Relaxed crystal structures

WMo3C4 (P-6m2), relaxed in r2SCAN:
{"group": "P-6m2", "cell": {"a": 5.822, "c": 2.823}, "sites": [["W", "1a", 0, 0, 0], ["Mo", "3j", 0.5003, 0.4997, 0], ["C", "3k", 0.1658, 0.8342, 0.5], ["C", "1f", "2/3", "1/3", 0.5]]}

WMo3C4 (P-6m2), relaxed in r2SCAN:
{"group": "P-6m2", "cell": {"a": 2.911, "c": 11.292}, "sites": [["W", "1a", 0, 0, 0], ["Mo", "1b", 0, 0, 0.5], ["Mo", "2g", 0, 0, 0.2505], ["C", "2h", "1/3", "2/3", 0.1251], ["C", "2h", "1/3", "2/3", 0.3751]]}

VMo3C4 (R3m), relaxed in r2SCAN:
{"group": "R3m", "cell": {"a": 2.929, "c": 32.421}, "sites": [["V", "3a", 0, 0, 0], ["Mo", "3a", 0, 0, 0.0835], ["Mo", "3a", 0, 0, 0.1705], ["Mo", "3a", 0, 0, 0.2573], ["C", "3a", 0, 0, 0.3743], ["C", "3a", 0, 0, 0.4601], ["C", "3a", 0, 0, 0.5461], ["C", "3a", 0, 0, 0.6306]]}

Sc3WC4 (I4/mmm), relaxed in r2SCAN:
{"group": "I4/mmm", "cell": {"a": 4.514, "c": 9.15}, "sites": [["W", "2a", 0, 0, 0], ["Sc", "2b", 0, 0, 0.5], ["Sc", "4d", 0, 0.5, 0.25], ["C", "4c", 0, 0.5, 0], ["C", "4e", 0, 0, 0.2326]]}
